Relaxed surfaces of Cu2SiHgTe4 (I-4)

Miller indices refer to the conventional cell with roughly a = 6.0 Å, c = 12.1 Å. A slab's termination, or an adsorbate's site, needn't be the most stable one. Unless it was free, the lattice is the bulk crystal's, which may come from another functional.

A (231) slab (14 Cu, 7 Hg, 7 Si and 28 Te atoms), relaxed in r2SCAN+rVV10 with the first 19 atoms held:
56
Lattice="7.403 0 0 -2.4561 17.9692 0 0 0 25.6207" pbc="T T F"
Si 4.94 7.798 11.015
Te 1.405 16.008 11.185
Hg -1.225 15.088 11.43
Cu 2.47 4.408 11.845
Te 4.879 5.356 11.776
Te -1.248 12.376 12.114
Te 2.388 1.86 12.307
Cu 3.708 11.697 12.261
Si 0 1.018 12.676
Te 3.868 9.228 12.847
Hg 1.238 8.307 13.091
Te 4.886 16.544 13.437
Cu 2.477 15.596 13.507
Te 1.215 5.596 13.775
Cu 6.171 4.917 13.922
Te 2.395 13.049 13.968
Si 0.007 12.206 14.337
Te 6.331 2.447 14.508
Hg 3.701 1.526 14.753
Te 4.73 3.9 7.204
Te 1.187 15.046 7.255
Te -0.767 11.308 7.547
Te 2.497 0.55 8.139
Cu -0.778 13.72 8.058
Si 2.812 2.992 8.359
Hg 4.249 10.922 8.633
Te 3.855 8 8.787
Te 4.86 15.321 8.91
Cu -2.097 17.795 9.199
Si 2.421 14.599 9.315
Te 1.358 4.7 9.548
Cu 1.638 7.198 9.561
Hg 6.052 3.926 9.657
Cu -0.117 11.272 10.018
Te 2.342 12.143 10.14
Cu 3.582 0.49 10.472
Te 6.103 1.187 10.503
Te -0.066 8.666 10.63
Te -0.083 9.76 15.141
Cu 4.779 8.967 15.242
Te 4.752 6.344 15.48
Te 1.405 16.79 15.488
Cu -1.698 15.93 15.852
Si 2.453 5.333 15.986
Te -1.335 13.401 16.162
Cu 0.518 1.726 16.321
Cu 1.78 9.061 16.645
Hg 3.073 12.299 16.615
Si 3.519 16.163 16.806
Te 2.591 3.016 16.939
Cu 0.441 14.95 16.95
Hg 6.588 5.946 17.386
Te 3.957 9.894 17.461
Te -2.129 17.654 17.764
Te 1.661 6.843 17.893
Te 2.494 14.495 18.379

A (213) slab (10 Cu, 5 Hg, 5 Si and 20 Te atoms), relaxed in r2SCAN+rVV10 with the first 15 atoms held:
40
Lattice="7.403 0 0 2.47 13.2947 0 0 0 25.0294" pbc="T T F"
Si 4.933 7.336 10.602
Te 7.342 11.86 10.862
Hg 8.634 9.399 11.163
Te 1.208 0.431 11.621
Cu 4.933 11.462 11.725
Te 4.851 2.379 11.931
Cu 6.164 0.23 12.286
Te 1.391 4.588 12.485
Si 2.463 2.293 12.847
Te 4.872 6.818 13.107
Hg 6.164 4.356 13.409
Te 8.611 8.683 13.866
Cu 2.463 6.419 13.97
Te 4.851 10.631 14.176
Cu 6.164 8.482 14.531
Te 6.344 11.049 6.794
Te 2.497 12.621 7.442
Te 4.065 1.593 7.983
Cu 4.191 10.929 8.122
Si 7.541 12.598 8.394
Te 7.347 3.747 8.536
Cu 6.038 9.314 8.55
Hg 1.366 1.431 8.846
Te 3.762 5.644 9.137
Cu 5.037 3.404 9.541
Te 7.294 7.42 9.659
Cu 1.397 5.196 9.994
Te 3.883 9.654 10.255
Te 8.819 12.886 14.747
Si 2.459 10.569 15.153
Hg 6.132 12.755 15.233
Te 2.455 1.91 15.417
Cu 7.403 1.644 15.705
Te 6.185 3.757 16.2
Cu 3.74 3.855 16.289
Te 2.259 5.795 16.473
Te 6.457 7.941 17.054
Hg 3.752 7.966 17.33
Te 2.449 10.384 17.594
Si 7.347 5.604 17.682

A (215) slab (12 Cu, 6 Hg, 6 Si and 24 Te atoms), relaxed in r2SCAN+rVV10 with the first 19 atoms held:
48
Lattice="11.3112 0 0 -3.2285 10.8407 0 0 0 24.6807" pbc="T T F"
Si 1.612 2.172 10.342
Te 3.163 8.565 10.735
Cu 0.806 9.519 10.792
Te 5.681 5.236 10.975
Cu 3.229 6.026 11.243
Te 8.233 1.492 11.428
Hg 5.651 2.533 11.693
Te 7.149 8.812 11.834
Si 4.845 9.881 12.144
Te 9.624 5.434 12.537
Cu 7.268 6.388 12.595
Te 0.831 2.105 12.778
Cu 9.69 2.895 13.045
Te 0.155 9.202 13.23
Hg -2.427 10.243 13.496
Te 2.3 5.681 13.636
Si -0.005 6.75 13.946
Te 4.775 2.303 14.339
Cu 2.418 3.257 14.397
Te 5.135 4.205 6.89
Te 7.392 0.744 7.134
Te 6.917 7.745 7.783
Cu 5.414 1.937 8.036
Te 8.868 4.226 8.329
Hg 4.651 9.242 8.384
Cu 3.532 3.373 8.613
Si 6.612 5.345 8.581
Te 0.082 0.94 8.759
Cu 8.916 1.711 8.941
Te -0.659 8.624 8.942
Cu 8.225 9.277 9.459
Te 1.668 4.632 9.689
Hg -1.114 6.137 9.831
Te 3.953 1.107 9.969
Te 4.009 9.853 14.616
Hg 4.279 7.131 14.865
Cu 1.528 10.636 14.9
Te 6.711 5.96 15.106
Te 8.647 2.599 15.385
Cu 9.186 0.208 15.619
Cu 8.524 7.428 16.05
Si 6.275 3.52 16.162
Te 8.017 9.896 16.328
Hg -0.606 4.014 16.4
Te -0.405 6.772 16.448
Si 1.95 0.448 16.899
Te 1.882 2.903 16.96
Te 0.828 10.3 17.381

A (123) slab (10 Cu, 5 Hg, 5 Si and 20 Te atoms), relaxed in r2SCAN+rVV10 with the first 15 atoms held:
40
Lattice="7.403 0 0 -2.47 13.2947 0 0 0 25.2785" pbc="T T F"
Te 0.075 6.35 10.77
Cu 2.463 1.833 11.059
Te 3.535 4.164 11.412
Cu 3.695 13.065 11.621
Te 0.054 1.927 12.005
Si -0.007 11.002 12.182
Te 1.248 13.229 12.296
Hg 3.695 8.939 12.744
Te 5.008 11.392 13.015
Cu -0.007 6.876 13.305
Te 1.065 9.207 13.658
Cu 3.695 4.812 13.866
Te 4.987 6.969 14.251
Si -0.007 2.749 14.428
Te 1.248 4.977 14.541
Si 4.94 0.872 7.261
Te 2.453 5.461 7.457
Te 6.071 3.179 7.619
Cu 1.144 3.373 7.719
Te 2.669 1.531 8.498
Hg -1.288 12.616 8.754
Te 3.428 12.515 9.122
Cu 2.412 10.26 9.39
Te -0.056 10.278 9.708
Cu -1.295 8.148 9.848
Si 2.432 5.928 9.851
Te 3.664 8.196 9.992
Hg 6.167 3.844 10.313
Te 4.941 2.811 15.022
Hg 3.35 0.13 15.116
Cu 4.857 12 15.543
Te 0.918 1.073 16.07
Cu 4.894 5.01 16.131
Cu 1.149 10.02 16.107
Si 4.869 8.088 16.6
Te 2.582 12.04 16.688
Hg 0.836 6.303 16.939
Te -1.286 10.238 16.965
Te 2.515 8.387 17.563
Te 5.717 6.242 18.129

A (114) slab (10 Cu, 5 Hg, 5 Si and 20 Te atoms), relaxed in r2SCAN+rVV10 with the first 12 atoms held:
40
Lattice="8.5522 0 0 4.2761 10.4718 0 0 0 26.6198" pbc="T T F"
Te 6.433 2.789 12.065
Cu 6.414 10.464 12.087
Hg 10.69 10.464 12.087
Te 2.119 2.531 12.248
Te 4.118 6.067 13.24
Cu 4.276 3.482 13.321
Si 8.552 3.482 13.321
Te 8.71 6.036 13.262
Te 6.433 9.768 14.533
Hg 6.414 6.972 14.554
Cu 10.69 6.972 14.554
Te 10.671 9.51 14.715
Te 6.548 10.191 6.987
Te 10.664 9.639 7.245
Te 8.362 2.629 8.042
Hg 6.388 7.766 7.988
Si 4.418 0.1 8.423
Cu 8.499 0.11 8.362
Te 4.422 2.606 8.351
Te 10.756 6.315 9.446
Hg 1.941 3.43 9.546
Cu 6.515 3.31 9.576
Te 6.397 5.889 9.868
Cu 8.646 6.949 10.81
Si 4.193 6.969 10.849
Te 4.441 9.532 10.774
Te 8.392 9.543 10.788
Te 8.421 2.475 15.7
Te 4.381 2.555 15.716
Si 8.553 10.461 15.807
Cu 4.298 10.304 15.916
Cu 6.428 3.702 16.488
Hg 2.086 3.858 16.577
Te 10.736 6.486 17.101
Te 6.347 6.06 17.276
Cu 8.445 7.424 17.625
Cu 6.263 8.612 17.923
Te 8.485 9.871 18.232
Te 4.12 9.775 18.404
Si 4.22 7.215 18.791

A (321) slab (14 Cu, 7 Hg, 7 Si and 28 Te atoms), relaxed in r2SCAN+rVV10 with the first 21 atoms held:
56
Lattice="7.403 0 0 2.4561 17.9692 0 0 0 25.6821" pbc="T T F"
Te 2.517 14.434 10.829
Cu 6.164 6.272 10.868
Te 3.718 6.942 11.051
Si 2.456 16.952 11.283
Te 7.471 17.87 11.345
Hg 3.695 9.662 11.699
Te 8.468 10.592 11.907
Cu 4.933 2.373 12.114
Te 2.524 3.246 12.491
Cu 8.628 13.053 12.529
Te 6.181 13.722 12.713
Si 2.463 5.763 12.945
Te 7.478 6.681 13.007
Hg 6.158 16.443 13.36
Te 3.528 17.372 13.568
Cu 7.396 9.153 13.775
Cu 1.232 1.864 14.191
Te 4.987 10.026 14.152
Te 6.188 2.534 14.374
Si 4.926 12.544 14.606
Te 2.538 13.462 14.668
Te 4.629 1.035 7.231
Te 8.466 11.187 7.65
Te 2.391 4.405 7.87
Te 5.787 14.973 8.209
Si 4.485 3.182 8.355
Cu 3.304 10.757 8.403
Hg 8.13 13.822 8.795
Cu 6.205 0.044 8.898
Te 7.192 7.587 8.904
Cu 6.306 17.233 9.143
Cu 1.987 6.445 9.297
Te 1.275 0.09 9.383
Si 7.428 9.986 9.63
Te 5.169 11.198 9.843
Hg 1.238 2.851 10.017
Te 5.965 3.802 10.26
Cu 5.038 13.817 10.369
Hg 6.328 5.188 15.098
Te 3.611 6.137 15.188
Cu 2.615 15.943 15.573
Te 7.514 16.877 15.802
Cu 3.893 8.573 15.943
Te 1.378 9.208 15.998
Hg 8.204 11.894 16.163
Si 4.81 1.445 16.258
Te 2.378 2.12 16.471
Cu 2.072 4.624 16.492
Cu 5.663 15.576 16.795
Te 5.84 13.034 16.898
Si 7.076 7.941 17.342
Te 7.451 5.513 17.695
Te 3.515 15.764 17.973
Hg 0.347 0.327 18.089
Te 5.08 8.915 18.194
Te 5.817 2.166 18.417

A (233) slab (14 Cu, 7 Hg, 7 Si and 28 Te atoms), relaxed in r2SCAN+rVV10 with the first 20 atoms held:
56
Lattice="11.3112 0 0 4.8405 12.618 0 0 0 24.8923" pbc="T T F"
Cu 5.651 5.066 10.614
Te 5 7.509 10.886
Cu 1.612 3.721 11.001
Te 11.994 6.12 11.301
Hg 8.884 2.376 11.388
Te 8.008 5.026 11.569
Si 4.845 1.031 11.775
Te 4.064 3.468 11.796
Cu 5.647 12.305 12.162
Te 11.466 2.13 12.434
Cu 12.919 10.96 12.549
Te 7.149 0.741 12.85
Hg 8.88 9.615 12.936
Te 8.003 12.265 13.117
Si 4.841 8.271 13.324
Te 15.371 10.707 13.345
Cu 12.113 6.926 13.711
Te 11.461 9.369 13.983
Cu 8.074 5.581 14.098
Te 7.145 7.98 14.398
Te 2.915 7.025 7.063
Te 9.575 5.854 7.74
Si 3.619 4.893 7.922
Te 6.037 4.508 8.06
Cu 10.456 3.597 8.158
Si 14.607 11.639 8.23
Te 1.654 3.351 8.409
Cu 6.647 2.169 8.644
Te 9.098 1.57 8.657
Hg 2.419 0.78 8.89
Te 5.114 0.303 9.326
Hg 13.624 7.743 9.711
Cu 10.678 10.555 9.661
Te 5.519 11.499 9.71
Cu 6.536 9.251 10.024
Te 13.101 10.453 10.035
Si 9.681 6.352 10.134
Te 8.983 8.848 10.197
Te 3.277 6.635 14.47
Hg 4.358 3.716 14.628
Te 10.547 5.193 14.737
Si 11.354 2.711 14.917
Cu 7.265 1.677 15.239
Cu 3.2 0.243 15.666
Te 6.787 4.119 15.743
Te 2.242 2.638 16.121
Cu 13.857 8.254 16.116
Hg 15.482 11.371 16.111
Te 9.624 1.485 16.234
Cu 7.565 9.518 16.308
Si 11.24 10.466 16.337
Te 5.622 0.202 16.591
Hg 10.456 6.839 16.831
Te 6.611 11.545 17.319
Te 13.384 10.086 17.628
Te 9.572 9.159 17.807

A (125) slab (12 Cu, 6 Hg, 6 Si and 24 Te atoms), relaxed in r2SCAN+rVV10 with the first 18 atoms held:
48
Lattice="11.3112 0 0 3.2285 10.8407 0 0 0 24.8806" pbc="T T F"
Te 11.133 4.169 10.542
Si 4.841 8.669 10.735
Te 2.417 7.885 10.978
Cu 4.035 1.321 11.185
Te 1.692 0.333 11.251
Cu 6.457 4.814 11.636
Te 4.124 3.739 11.97
Hg 8.88 8.307 12.086
Te 6.284 7.3 12.344
Si 8.074 0.959 12.537
Te 5.65 0.175 12.78
Cu 10.496 4.452 12.987
Te 8.154 3.464 13.053
Cu 12.919 7.945 13.438
Te 10.586 6.87 13.772
Hg 0.801 0.598 13.888
Te 12.745 10.431 14.146
Si 3.224 4.09 14.339
Te 0.714 1.512 7.284
Te 3.218 4.84 7.488
Si 2.85 2.418 7.794
Cu 5.296 5.951 8.253
Te 5.28 8.464 8.272
Si 9.881 5.415 8.563
Te 4.664 0.898 8.656
Cu 7.635 9.175 8.684
Hg 7.008 2.29 9.089
Te 7.349 4.949 9.219
Te 9.725 7.973 9.366
Cu 11.389 1.719 9.786
Cu 11.867 9.084 9.866
Te 9.021 0.674 10.135
Hg 2.399 5.175 10.251
Te 12.096 3.336 14.615
Te 3.455 6.688 14.772
Cu 5.797 7.888 14.771
Cu 4.728 0.314 15.23
Te 5.654 10.182 15.74
Hg 7.32 3.601 15.838
Te 4.559 2.803 16.024
Si 9.482 7.406 16.057
Cu 8.253 0.265 16.203
Te 7.185 6.453 16.326
Cu 10.724 3.868 16.671
Hg 12.977 6.491 16.724
Te 9.448 9.807 16.857
Te 9.022 2.232 17.506
Te 10.668 6.083 17.937

A (231) slab (28 Cu, 14 Hg, 14 Si and 56 Te atoms), relaxed in r2SCAN+rVV10 with the first 40 atoms held:
112
Lattice="14.8059 0 0 -2.4561 17.9692 0 0 0 25.8891" pbc="T T F"
Si 4.94 7.798 11.015
Si 12.343 7.798 11.015
Te 1.405 16.008 11.185
Te 8.808 16.008 11.185
Hg -1.225 15.088 11.43
Hg 6.178 15.088 11.43
Cu 2.47 4.408 11.845
Cu 9.873 4.408 11.845
Te 4.879 5.356 11.776
Te 12.282 5.356 11.776
Te -1.248 12.376 12.114
Te 6.155 12.376 12.114
Te 2.388 1.86 12.307
Te 9.791 1.86 12.307
Cu 3.708 11.697 12.261
Cu 11.111 11.697 12.261
Si 0 1.018 12.676
Si 7.403 1.018 12.676
Te 3.868 9.228 12.847
Te 11.271 9.228 12.847
Hg 1.238 8.307 13.091
Hg 8.641 8.307 13.091
Te 4.886 16.544 13.437
Te 12.289 16.544 13.437
Cu 2.477 15.596 13.507
Cu 9.88 15.596 13.507
Te 1.215 5.596 13.775
Te 8.618 5.596 13.775
Cu 6.171 4.917 13.922
Cu 13.574 4.917 13.922
Te 2.395 13.049 13.968
Te 9.798 13.049 13.968
Si 0.007 12.206 14.337
Si 7.41 12.206 14.337
Te 6.331 2.447 14.508
Te 13.734 2.447 14.508
Hg 3.701 1.526 14.753
Hg 11.104 1.526 14.753
Te -0.054 9.764 15.099
Te 7.349 9.764 15.099
Te 12.16 3.333 7.253
Te 4.799 3.834 7.26
Te 8.571 14.89 7.283
Te -0.648 11.539 7.566
Te 6.587 11.42 7.65
Te 9.668 0.233 8.125
Cu 6.476 13.861 8.141
Te 2.406 0.59 8.163
Si 2.844 2.991 8.374
Cu -0.219 13.849 8.452
Hg 11.786 10.952 8.628
Si 10.325 2.545 8.662
Hg 4.194 10.845 8.656
Te 3.867 7.959 8.768
Te 11.289 8.038 8.764
Te 4.475 15.182 8.927
Te 12.343 15.32 8.851
Si 1.911 14.423 9.213
Cu 5.056 17.596 9.211
Cu -2.183 17.792 9.221
Si 9.898 14.575 9.335
Te 8.902 4.571 9.488
Te 1.364 4.667 9.546
Cu 9.108 7.124 9.548
Cu 1.646 7.166 9.542
Hg 13.402 4.1 9.567
Hg 6.183 3.966 9.71
Cu -0.117 11.218 10.057
Cu 7.325 11.206 10.076
Te 9.79 12.118 10.124
Te 2.309 12.05 10.211
Cu 10.974 0.588 10.315
Cu 3.559 0.49 10.469
Te 6.068 1.197 10.526
Te 13.508 1.274 10.507
Te -0.063 8.63 10.614
Te 7.367 8.596 10.589
Cu 4.789 8.935 15.242
Cu 12.231 8.917 15.229
Te 4.68 6.296 15.484
Te 1.436 16.793 15.495
Te 8.869 16.788 15.515
Te 12.348 6.331 15.66
Cu -1.746 15.841 15.849
Si 10.004 5.396 15.923
Cu 5.672 15.894 15.854
Si 2.361 5.297 16.033
Te -1.308 13.358 16.19
Te 6.066 13.39 16.176
Cu 7.929 1.738 16.304
Cu 1.73 8.988 16.647
Cu 9.212 9.052 16.612
Hg 3.098 12.229 16.569
Hg 10.476 12.299 16.613
Cu 0.009 2.074 16.833
Te 2.478 2.942 16.873
Te 9.99 3.047 16.888
Cu 0.438 14.962 16.933
Cu 7.83 14.968 16.933
Si 3.487 16.199 16.871
Si 10.912 16.171 16.919
Hg 6.624 6.055 17.28
Te 3.909 9.83 17.45
Te 11.388 9.908 17.419
Te -2.094 17.621 17.7
Te 5.316 17.645 17.722
Hg 13.925 5.093 17.759
Te 1.356 6.749 17.805
Te 9.105 6.827 17.854
Te 2.501 14.468 18.354
Te 9.846 14.47 18.406
Te 13.248 2.723 18.703

A (323) slab (14 Cu, 7 Hg, 7 Si and 28 Te atoms), relaxed in r2SCAN+rVV10 with the first 22 atoms held:
56
Lattice="11.3112 0 0 -4.8405 12.618 0 0 0 24.9496" pbc="T T F"
Cu 4.044 5.895 10.465
Te 0.814 9.7 10.838
Cu 0.005 7.239 10.852
Te -3.144 11.226 11.024
Hg 7.277 8.584 11.239
Te 4.138 12.304 11.319
Si 3.238 9.929 11.626
Te 4.676 1.106 11.775
Cu -0.801 11.273 12.013
Cu 0 0 12.4
Te 0.809 2.46 12.386
Te 8.163 3.987 12.572
Hg 7.272 1.345 12.787
Te 4.134 5.065 12.867
Si 3.233 2.689 13.174
Te -0.169 6.485 13.324
Cu -0.806 4.034 13.561
Cu 6.466 5.379 13.949
Te 7.276 7.839 13.934
Te 3.318 9.366 14.121
Hg 2.427 6.723 14.336
Te -0.712 10.444 14.416
Te -1.754 10.537 7.063
Te 5.912 11.983 7.382
Te 6.689 0.845 7.81
Cu -2.343 8.451 8.118
Te 2.641 1.713 8.196
Hg 0.626 11.19 8.491
Si -3.171 12.038 8.565
Te 9.596 3.048 8.702
Cu 8.994 0.593 8.855
Te 5.665 4.481 9.063
Cu 4.641 10.785 9.153
Cu 4.962 1.986 9.32
Te 1.727 6.065 9.377
Hg 1.004 3.47 9.691
Te -2.313 6.814 9.886
Si 7.968 4.432 10.047
Te 4.644 8.439 10.148
Si -1.597 8.053 14.753
Te 6.058 11.882 14.881
Cu 1.659 11.005 14.974
Cu 5.68 9.364 15.223
Hg -2.621 12.194 15.305
Te 7.325 0.653 15.579
Te 3.301 2.139 15.678
Te -0.762 3.147 15.989
Cu 5.729 2.468 16.063
Cu 1.625 3.864 16.399
Te 6.366 4.807 16.513
Si 9.706 0.708 16.768
Hg 9.175 5.288 16.951
Te 2.265 6.142 17.183
Si 4.704 6.572 17.151
Te -1.393 7.866 17.215
Te 5.429 8.764 17.708

A (213) slab (10 Cu, 5 Hg, 5 Si and 20 Te atoms), relaxed in r2SCAN+rVV10 with the first 14 atoms held:
40
Lattice="7.403 0 0 2.47 13.2947 0 0 0 25.2274" pbc="T T F"
Cu 3.701 10.315 10.8
Te 3.861 1.378 10.998
Si 7.403 12.378 11.361
Te 7.342 3.608 11.621
Hg 1.232 1.147 11.922
Te 3.678 5.473 12.38
Cu 4.933 3.21 12.484
Te 7.321 7.421 12.69
Cu 1.232 5.273 13.045
Te 3.861 9.631 13.244
Si 4.933 7.336 13.607
Te 7.342 11.86 13.866
Hg 8.634 9.399 14.168
Te 1.208 0.431 14.626
Te 2.167 0.748 6.817
Te 6.017 2.602 7.741
Hg 5.626 12.041 8.144
Te 2.33 4.329 8.259
Cu 0.18 0.736 8.374
Cu 3.577 2.094 8.523
Te 6.384 6.523 8.671
Si 7.35 4.235 9.131
Te 2.426 8.79 9.212
Hg 3.711 6.414 9.628
Cu 7.602 8.153 10.216
Te 6.2 10.403 10.175
Te 2.368 12.474 10.355
Cu 4.932 11.441 14.775
Te 4.745 2.255 14.9
Cu 6.204 0.195 15.394
Te 1.479 4.513 15.516
Hg 6.171 4.368 15.818
Te 4.97 6.933 16.13
Si 2.463 2.113 16.25
Cu 2.478 6.672 16.297
Cu 6.073 9.112 16.755
Te 8.555 8.677 17.006
Si 2.407 10.855 17.338
Te 4.871 11.178 17.388
Te 8.326 12.675 17.801

A (130) slab (24 Cu, 12 Hg, 12 Si and 48 Te atoms), relaxed in r2SCAN+rVV10:
96
Lattice="12.0861 0 0 0 19.1233 0 0 0 25.734" pbc="T T F"
Te 1.821 4.698 7.286
Te 7.936 13.935 7.495
Te 10.787 2.239 7.664
Te 4.769 11.67 7.759
Te 4.309 2.157 7.894
Te 10.01 11.985 8.036
Si 5.339 19.024 8.092
Hg 3.978 17.022 8.473
Cu 2.417 6.652 8.739
Te 0.969 8.64 8.69
Cu 8.486 15.976 8.778
Cu 0.781 1.433 8.869
Si 0.255 3.819 8.925
Te 7.324 8.896 9.022
Te 1.328 18.09 9.048
Te 7.551 18.262 9.037
Hg 9.145 6.98 9.145
Si 6.13 13.161 9.152
Hg 3.003 10.274 9.345
Cu 5.538 3.628 9.536
Te 4.682 6.02 9.657
Cu 11.453 13.108 9.676
Cu 3.07 0.95 9.848
Hg 9.353 1.28 9.81
Te 10.729 15.54 9.832
Cu 9.041 10.65 9.984
Te 4.719 15.05 10.217
Te 10.939 5.475 10.364
Cu 0.228 7.666 10.914
Te 1.471 2.766 10.99
Si 6.085 7.759 10.99
Te 1.406 12.421 10.973
Cu 6.08 17.186 10.956
Te 7.439 3.007 11.064
Te 7.41 12.218 11.12
Si 0.008 17.303 11.074
Te 10.701 9.663 11.713
Te 4.58 0.063 11.769
Hg 3.371 4.802 11.811
Te 4.457 9.527 11.835
Hg 9.096 14.325 11.788
Cu 2.919 14.245 11.872
Cu 9.06 4.765 11.994
Te 10.536 19.111 12.014
Cu 11.894 2.008 12.8
Te 7.575 6.671 12.788
Si 0 11.509 12.843
Te 1.479 16.129 12.792
Si 6.043 1.877 12.891
Te 1.531 6.715 12.946
Cu 5.851 11.378 12.934
Te 7.522 16.38 12.942
Cu 3.017 8.621 13.739
Te 4.493 13.399 13.72
Te 10.5 3.86 13.899
Hg 9.414 8.584 13.923
Hg 3.053 18.185 13.946
Cu 8.962 18.264 13.862
Te 4.658 3.724 14.021
Te 10.623 13.324 13.965
Te 1.367 1.168 14.614
Si 0.041 5.627 14.744
Te 1.396 10.379 14.67
Te 7.514 10.62 14.744
Si 6.051 15.207 14.66
Te 7.449 0.965 14.761
Cu 6.271 5.721 14.82
Cu 0.037 15.324 14.778
Te 4.896 7.911 15.369
Te 10.762 17.46 15.517
Cu 2.998 2.736 15.75
Hg 3.31 12.107 15.924
Cu 9.113 12.436 15.886
Te 4.686 16.969 15.902
Cu 5.41 0.278 16.058
Te 10.725 7.366 16.077
Cu 11.581 9.759 16.198
Hg 9.046 3.113 16.389
Si 0.087 0.225 16.582
Hg 3.102 6.406 16.589
Te 1.281 4.491 16.712
Te 1.508 14.248 16.697
Te 7.371 14.419 16.686
Si 6.298 9.568 16.809
Cu 6.824 11.954 16.865
Te 7.012 4.746 17.044
Cu 8.46 6.734 16.995
Cu 2.443 16.533 16.956
Hg 10.021 15.488 17.261
Si 11.382 13.486 17.642
Te 3.967 1.401 17.698
Te 10.352 11.23 17.84
Te 10.812 1.716 17.975
Te 4.744 11.147 18.07
Te 1.893 18.575 18.239
Te 7.864 8.688 18.448
